Relaxed surfaces of TcGe31Te8Se24 (R3m)

Miller indices refer to the conventional cell with roughly a = 15.9 Å, c = 21.3 Å. A slab's termination, or an adsorbate's site, needn't be the most stable one. Unless it was free, the lattice is the bulk crystal's, which may come from another functional.

A (10-11) slab (62 Ge, 48 Se, 2 Tc and 16 Te atoms), relaxed in r2SCAN+rVV10 with the first 32 atoms held:
128
Lattice="15.9433 0 0 0 16.8561 0 0 0 26.0643" pbc="T T F"
Se 2.027 1.74 12.796
Se 5.994 1.749 12.811
Se 9.949 1.749 12.811
Se 13.916 1.74 12.796
Se 1.979 5.917 12.815
Se 13.964 5.917 12.815
Se 6.075 6.101 12.85
Se 9.868 6.101 12.85
Se 1.977 10.177 12.811
Se 5.944 10.168 12.796
Se 9.999 10.168 12.796
Se 13.966 10.177 12.811
Se 5.992 14.346 12.815
Se 9.951 14.346 12.815
Se 1.897 14.529 12.85
Se 14.047 14.529 12.85
Tc 7.972 8.258 12.949
Tc 0 16.686 12.949
Ge 4.006 0.07 12.958
Ge 11.937 0.07 12.958
Ge 0 4.213 12.964
Ge 7.972 4.334 12.987
Ge 3.965 8.498 12.958
Ge 11.978 8.498 12.958
Ge 7.972 12.641 12.964
Ge 0 12.762 12.987
Ge 7.972 0.002 13.057
Ge 3.938 4.183 13.072
Ge 12.005 4.183 13.072
Ge 0 8.43 13.057
Ge 4.033 12.611 13.072
Ge 11.91 12.611 13.072
Ge 7.972 9.866 8.92
Te 0 3.861 10.024
Te 3.979 8.096 10.015
Te 11.964 8.096 10.015
Te 3.991 16.516 10.027
Te 11.952 16.516 10.027
Te 7.972 3.894 10.072
Te 0 12.334 10.056
Te 7.972 12.338 10.116
Ge 2.136 2.063 10.329
Ge 5.893 2.069 10.318
Ge 10.05 2.069 10.318
Ge 13.807 2.063 10.329
Ge 5.929 6.141 10.33
Ge 10.014 6.141 10.33
Ge 1.847 6.233 10.329
Ge 14.096 6.233 10.329
Se 7.972 7.823 10.341
Ge 5.689 10.432 10.342
Ge 10.254 10.432 10.342
Ge 2.044 10.494 10.31
Ge 13.899 10.494 10.31
Ge 1.874 14.73 10.327
Ge 6.077 14.736 10.32
Ge 9.866 14.736 10.32
Ge 14.069 14.73 10.327
Se 0 16.467 10.326
Se 3.937 12.238 10.438
Se 12.006 12.238 10.438
Se 4.026 3.839 10.482
Se 11.917 3.839 10.482
Se 0 7.986 10.48
Se 7.972 16.466 10.491
Se 0 16.806 15.681
Se 7.972 8.413 15.85
Te 4 0.078 15.996
Te 11.944 0.078 15.996
Te 0 4.222 15.999
Te 7.972 4.304 16.009
Te 3.943 8.477 15.973
Te 12 8.477 15.973
Te 0 12.719 15.997
Te 7.972 12.693 16.036
Ge 1.87 15.099 16.054
Ge 14.074 15.099 16.054
Se 7.972 -0.001 16.24
Ge 5.886 2.449 16.213
Ge 10.057 2.449 16.213
Se 3.986 4.216 16.196
Se 11.957 4.216 16.196
Ge 1.876 6.6 16.239
Ge 6.033 6.607 16.177
Ge 9.91 6.607 16.177
Ge 14.067 6.6 16.239
Se 0 8.407 16.247
Ge 5.871 10.845 16.202
Ge 10.072 10.845 16.202
Ge 2.094 10.874 16.205
Ge 13.85 10.874 16.205
Se 3.977 12.657 16.197
Se 11.966 12.657 16.197
Ge 6.071 15.076 16.233
Ge 9.872 15.076 16.233
Ge 2.083 2.369 16.297
Ge 13.86 2.369 16.297
Ge 7.972 8.683 18.481
Se 1.942 14.906 18.589
Se 14.001 14.906 18.589
Ge 7.972 0.434 18.742
Se 6.029 2.17 18.718
Se 9.914 2.17 18.718
Ge 3.811 4.437 18.731
Ge 12.133 4.437 18.731
Ge 0 4.629 18.743
Ge 7.972 4.863 18.749
Se 1.97 6.282 18.742
Se 13.973 6.282 18.742
Se 6.02 6.486 18.664
Se 9.923 6.486 18.664
Ge 0 8.903 18.741
Ge 3.995 8.912 18.715
Ge 11.948 8.912 18.715
Se 5.979 10.524 18.672
Se 9.964 10.524 18.672
Se 1.981 10.588 18.711
Se 13.962 10.588 18.711
Ge 0 13.241 18.724
Ge 3.88 13.168 18.701
Ge 12.063 13.168 18.701
Se 5.962 14.782 18.73
Se 9.981 14.782 18.73
Ge 4.004 0.575 18.762
Ge 11.939 0.575 18.762
Se 2.125 2.277 18.784
Se 13.818 2.277 18.784
Ge 7.972 13.115 18.764

A (10-11) slab (62 Ge, 48 Se, 2 Tc and 16 Te atoms), relaxed in r2SCAN+rVV10 with the first 64 atoms held:
128
Lattice="15.9433 0 0 0 16.8561 0 0 0 23.3603" pbc="T T F"
Se 2.027 0.851 10.092
Se 5.994 0.861 10.107
Se 9.949 0.861 10.107
Se 13.916 0.851 10.092
Se 1.979 5.029 10.111
Se 13.964 5.029 10.111
Se 6.075 5.213 10.146
Se 9.868 5.213 10.146
Se 1.977 9.289 10.107
Se 5.944 9.28 10.092
Se 9.999 9.28 10.092
Se 13.966 9.289 10.107
Se 5.992 13.457 10.111
Se 9.951 13.457 10.111
Se 1.897 13.641 10.146
Se 14.047 13.641 10.146
Tc 7.972 7.37 10.245
Tc 0 15.798 10.245
Ge 0 3.325 10.26
Ge 7.972 3.445 10.283
Ge 3.965 7.61 10.254
Ge 11.978 7.61 10.254
Ge 7.972 11.753 10.26
Ge 0 11.873 10.283
Ge 4.006 16.038 10.254
Ge 11.937 16.038 10.254
Ge 3.938 3.295 10.368
Ge 12.005 3.295 10.368
Ge 0 7.542 10.353
Ge 4.033 11.723 10.368
Ge 11.91 11.723 10.368
Ge 7.972 15.97 10.353
Se 3.966 3.15 12.993
Se 11.978 3.15 12.993
Se 0 7.382 13.007
Se 7.972 7.362 13.034
Se 4.006 11.578 12.993
Se 11.937 11.578 12.993
Se 0 15.79 13.034
Se 7.972 15.811 13.007
Te 0 3.255 13.056
Te 7.972 3.269 13.077
Te 3.984 7.475 13.062
Te 11.96 7.475 13.062
Te 0 11.697 13.077
Te 7.972 11.683 13.056
Te 3.988 15.903 13.062
Te 11.955 15.903 13.062
Ge 2.062 1.374 13.251
Ge 5.888 1.391 13.27
Ge 10.055 1.391 13.27
Ge 13.881 1.374 13.251
Ge 1.908 5.609 13.276
Ge 6.075 5.614 13.315
Ge 9.868 5.614 13.315
Ge 14.035 5.609 13.276
Ge 2.083 9.819 13.27
Ge 5.91 9.802 13.251
Ge 10.034 9.802 13.251
Ge 13.86 9.819 13.27
Ge 1.896 14.042 13.315
Ge 6.063 14.037 13.276
Ge 9.88 14.037 13.276
Ge 14.047 14.042 13.315
Te 0 2.953 7.334
Te 3.964 7.188 7.329
Te 11.979 7.188 7.329
Te 7.972 11.381 7.334
Te 4.007 15.616 7.329
Te 11.936 15.616 7.329
Te 7.972 3.013 7.358
Te 0 11.441 7.358
Ge 2.148 1.192 7.569
Ge 5.876 1.201 7.572
Ge 10.067 1.201 7.572
Ge 13.796 1.192 7.569
Ge 1.869 5.368 7.574
Ge 6.087 5.422 7.599
Ge 9.856 5.422 7.599
Ge 14.074 5.368 7.574
Se 7.972 7.144 7.616
Ge 2.096 9.629 7.572
Ge 5.824 9.62 7.569
Ge 10.119 9.62 7.569
Ge 13.848 9.629 7.572
Ge 6.103 13.796 7.574
Ge 9.841 13.796 7.574
Ge 1.884 13.85 7.599
Ge 14.059 13.85 7.599
Se 0 15.572 7.616
Se 4.016 2.911 7.657
Se 11.927 2.911 7.657
Se 0 7.071 7.67
Se 3.955 11.339 7.657
Se 11.988 11.339 7.657
Se 7.972 15.5 7.67
Ge 3.965 3.61 15.641
Ge 11.979 3.61 15.641
Ge 0 7.841 15.65
Ge 4.007 12.038 15.641
Ge 11.936 12.038 15.641
Ge 7.972 16.269 15.65
Ge 7.972 7.843 15.715
Ge 0 16.272 15.715
Se 1.975 1.088 15.816
Se 5.994 1.094 15.819
Se 9.949 1.094 15.819
Se 13.968 1.088 15.816
Ge 0 3.633 15.836
Se 2.006 5.294 15.823
Se 5.956 5.305 15.84
Se 9.988 5.305 15.84
Se 13.937 5.294 15.823
Ge 3.982 7.861 15.841
Ge 11.961 7.861 15.841
Se 1.977 9.522 15.819
Se 5.997 9.516 15.816
Se 9.947 9.516 15.816
Se 13.966 9.522 15.819
Ge 7.972 12.061 15.836
Se 2.016 13.733 15.84
Se 5.965 13.723 15.823
Se 9.978 13.723 15.823
Se 13.927 13.733 15.84
Ge 3.989 16.289 15.841
Ge 11.954 16.289 15.841
Ge 7.972 3.652 15.852
Ge 0 12.08 15.852
